Relaxed structures: P63mc BeO(10-10) on P-3m1 Rb2PtC2(11-20)

4 cells of BeO(10-10) on 1 of Rb2PtC2(11-20), with [1-21-3] along [0001]; the film is strained by +4.1% and −1.6% in the plane and −0.2% along its normal. The learned potential PET-MAD placed the film on the substrate, for up to three pairs of terminations. DFT then relaxed up to 6 Å on each side of the interface, with the rest of the substrate held and the rest of the film rigid, and the same atoms of each slab alone.

The interface (56 Be, 18 C, 56 O, 9 Pt and 18 Rb atoms), relaxed in r2SCAN+rVV10:
157
Lattice="5.1905 0 0 0 9.2696 0 0 0 51.84" pbc="T T F"
Rb 1.69 2.854 6.613
Rb 3.572 6.457 6.616
Pt 0.026 0.022 6.908
C 3.253 0.053 6.912
C 1.99 9.259 6.91
Pt 0.022 4.643 9.143
C 1.987 4.631 9.175
C 3.25 4.661 9.174
Rb 3.745 1.613 9.433
Rb 1.456 7.68 9.425
Pt 0 0 11.977
C 1.96 0 11.977
C 3.23 0 11.977
Rb 1.467 3.09 11.977
Rb 3.723 6.18 11.977
Rb 3.723 1.545 14.653
Pt 0 4.635 14.653
C 1.96 4.635 14.653
C 3.23 4.635 14.653
Rb 1.467 7.725 14.653
Pt 0 0 17.329
C 1.96 0 17.329
C 3.23 0 17.329
Rb 1.467 3.09 17.329
Rb 3.723 6.18 17.329
Rb 3.723 1.545 20.005
Pt 0 4.635 20.005
C 1.96 4.635 20.005
C 3.23 4.635 20.005
Rb 1.467 7.725 20.005
Pt 0 0 22.681
C 1.96 0 22.681
C 3.23 0 22.681
Rb 1.467 3.09 22.681
Rb 3.723 6.18 22.681
Rb 3.729 1.571 25.296
Rb 1.449 7.693 25.313
Pt 0.013 4.634 25.412
C 1.974 4.628 25.406
C 3.243 4.641 25.409
C 3.131 0.011 27.892
C 1.87 9.207 27.923
Rb 1.552 2.848 27.995
Pt 5.098 9.259 27.986
Rb 3.637 6.348 28.097
Be 4.873 9.135 30.508
O 0.97 3.729 30.624
O 4.865 6.039 30.625
O 2.273 1.433 30.655
O 3.553 8.324 30.667
Be 0.959 6.842 30.84
Be 3.572 2.157 30.857
Be 2.243 4.49 30.93
Be 2.393 9.208 31.21
O 4.841 1.372 31.29
Be 1.092 2.246 31.282
O 3.538 3.7 31.3
Be 4.999 4.593 31.279
O 2.23 6.012 31.309
Be 3.719 6.931 31.319
O 0.923 8.338 31.29
O 2.882 0.23 32.914
Be 4.329 1.056 32.897
O 1.585 2.554 32.916
O 0.289 4.861 32.908
O 4.184 7.171 32.922
Be 0.429 8.071 32.895
Be 3.024 3.391 32.962
Be 1.721 5.738 32.957
O 0.288 0.224 33.67
Be 1.755 1.099 33.66
O 4.18 2.532 33.664
Be 0.448 3.416 33.668
O 2.877 4.856 33.668
Be 4.351 5.745 33.67
O 1.577 7.181 33.665
Be 3.05 8.071 33.658
O 2.228 1.383 35.219
Be 3.686 2.255 35.223
O 0.931 3.701 35.219
Be 2.389 4.572 35.223
O 4.824 6.018 35.219
Be 1.091 6.89 35.223
O 3.526 8.335 35.219
Be 4.984 9.207 35.223
O 4.824 1.383 36.002
Be 1.091 2.255 35.998
O 3.526 3.7 36.002
Be 4.984 4.572 35.998
O 2.229 6.018 36.002
Be 3.686 6.889 35.998
O 0.931 8.335 36.002
Be 2.389 9.207 35.998
O 2.877 0.225 37.543
Be 4.335 1.096 37.547
O 1.58 2.542 37.543
Be 3.038 3.414 37.547
O 0.282 4.859 37.543
Be 1.74 5.731 37.547
O 4.175 7.177 37.543
Be 0.442 8.048 37.547
O 0.282 0.224 38.325
Be 1.74 1.096 38.321
O 4.175 2.542 38.325
Be 0.442 3.413 38.321
O 2.877 4.859 38.325
Be 4.335 5.731 38.321
O 1.58 7.176 38.325
Be 3.038 8.048 38.321
O 2.228 1.383 39.866
Be 3.686 2.255 39.87
O 0.931 3.701 39.866
Be 2.389 4.572 39.87
O 4.824 6.018 39.866
Be 1.091 6.89 39.87
O 3.526 8.335 39.866
Be 4.984 9.207 39.87
O 4.824 1.383 40.649
Be 1.091 2.255 40.645
O 3.526 3.7 40.649
Be 4.984 4.572 40.645
O 2.229 6.018 40.649
Be 3.686 6.889 40.645
O 0.931 8.335 40.649
Be 2.389 9.207 40.645
O 2.882 0.222 42.194
Be 4.347 1.106 42.201
O 1.584 2.54 42.194
Be 3.049 3.423 42.201
O 0.286 4.857 42.194
Be 1.751 5.741 42.201
O 4.179 7.175 42.194
Be 0.454 8.058 42.201
Be 1.726 1.087 42.921
Be 0.428 3.404 42.921
Be 4.321 5.722 42.921
Be 3.024 8.039 42.921
O 0.29 0.229 42.952
O 4.182 2.546 42.952
O 2.885 4.864 42.952
O 1.587 7.181 42.952
O 2.236 1.378 44.552
Be 3.702 2.271 44.606
O 0.938 3.696 44.552
Be 2.404 4.588 44.606
O 4.831 6.013 44.552
Be 1.107 6.905 44.606
O 3.533 8.331 44.552
Be 4.999 9.223 44.606
Be 0.955 2.174 45.012
Be 4.848 4.492 45.012
Be 3.55 6.809 45.012
Be 2.253 9.126 45.012
O 4.862 1.406 45.227
O 3.565 3.724 45.227
O 2.267 6.041 45.227
O 0.969 8.358 45.227

The strained slab of P63mc BeO(10-10) alone (56 Be and 56 O atoms), relaxed in r2SCAN+rVV10:
112
Lattice="5.1905 0 0 0 9.2696 0 0 0 28" pbc="T T F"
O 2.257 1.397 6.698
O 0.959 3.714 6.698
O 4.852 6.032 6.698
O 3.554 8.349 6.698
Be 3.538 2.165 6.903
Be 2.241 4.483 6.903
Be 0.943 6.8 6.903
Be 4.836 9.118 6.903
Be 1.095 2.261 7.312
Be 4.988 4.578 7.312
Be 3.69 6.896 7.312
Be 2.393 9.213 7.312
O 4.816 1.367 7.369
O 3.518 3.685 7.369
O 2.22 6.002 7.369
O 0.923 8.32 7.369
O 2.875 0.219 8.98
Be 4.311 1.078 9.004
O 1.577 2.537 8.979
Be 3.013 3.395 9.004
O 0.28 4.854 8.979
Be 1.716 5.713 9.005
O 4.172 7.171 8.979
Be 0.418 8.03 9.004
O 0.275 0.212 9.736
Be 1.744 1.098 9.728
O 4.167 2.53 9.736
Be 0.446 3.415 9.728
O 2.87 4.847 9.736
Be 4.339 5.733 9.728
O 1.572 7.165 9.736
Be 3.042 8.049 9.728
O 2.219 1.374 11.286
Be 3.677 2.246 11.29
O 0.922 3.692 11.286
Be 2.38 4.563 11.29
O 4.815 6.009 11.286
Be 1.082 6.88 11.29
O 3.517 8.326 11.286
Be 4.975 9.198 11.29
O 4.815 1.374 12.069
Be 1.082 2.245 12.065
O 3.517 3.691 12.069
Be 4.975 4.563 12.065
O 2.22 6.009 12.069
Be 3.677 6.88 12.065
O 0.922 8.326 12.069
Be 2.38 9.198 12.065
O 2.868 0.215 13.61
Be 4.326 1.087 13.613
O 1.571 2.533 13.61
Be 3.029 3.404 13.613
O 0.273 4.85 13.61
Be 1.731 5.722 13.613
O 4.166 7.168 13.61
Be 0.433 8.039 13.613
O 0.273 0.215 14.392
Be 1.731 1.087 14.388
O 4.166 2.533 14.392
Be 0.433 3.404 14.388
O 2.868 4.85 14.392
Be 4.326 5.722 14.388
O 1.571 7.167 14.392
Be 3.029 8.039 14.388
O 2.219 1.374 15.933
Be 3.677 2.246 15.937
O 0.922 3.692 15.933
Be 2.38 4.563 15.937
O 4.815 6.009 15.933
Be 1.082 6.88 15.937
O 3.517 8.326 15.933
Be 4.975 9.198 15.937
O 4.815 1.374 16.716
Be 1.082 2.245 16.712
O 3.517 3.691 16.716
Be 4.975 4.563 16.712
O 2.22 6.009 16.716
Be 3.677 6.88 16.712
O 0.922 8.326 16.716
Be 2.38 9.198 16.712
O 2.872 0.213 18.261
Be 4.338 1.097 18.268
O 1.575 2.531 18.261
Be 3.04 3.414 18.268
O 0.277 4.848 18.261
Be 1.742 5.732 18.268
O 4.17 7.165 18.261
Be 0.445 8.049 18.268
O 0.281 0.22 19.019
Be 1.717 1.078 18.988
O 4.173 2.537 19.019
Be 0.419 3.395 18.988
O 2.876 4.855 19.019
Be 4.312 5.713 18.988
O 1.578 7.172 19.019
Be 3.015 8.03 18.988
O 2.226 1.369 20.619
O 0.929 3.687 20.619
O 4.822 6.004 20.619
O 3.524 8.322 20.619
Be 3.693 2.261 20.673
Be 2.395 4.579 20.673
Be 1.097 6.896 20.673
Be 4.99 9.214 20.673
Be 0.946 2.165 21.079
Be 4.839 4.482 21.079
Be 3.541 6.8 21.079
Be 2.243 9.117 21.079
O 4.853 1.397 21.294
O 3.556 3.714 21.294
O 2.258 6.032 21.294
O 0.96 8.349 21.294
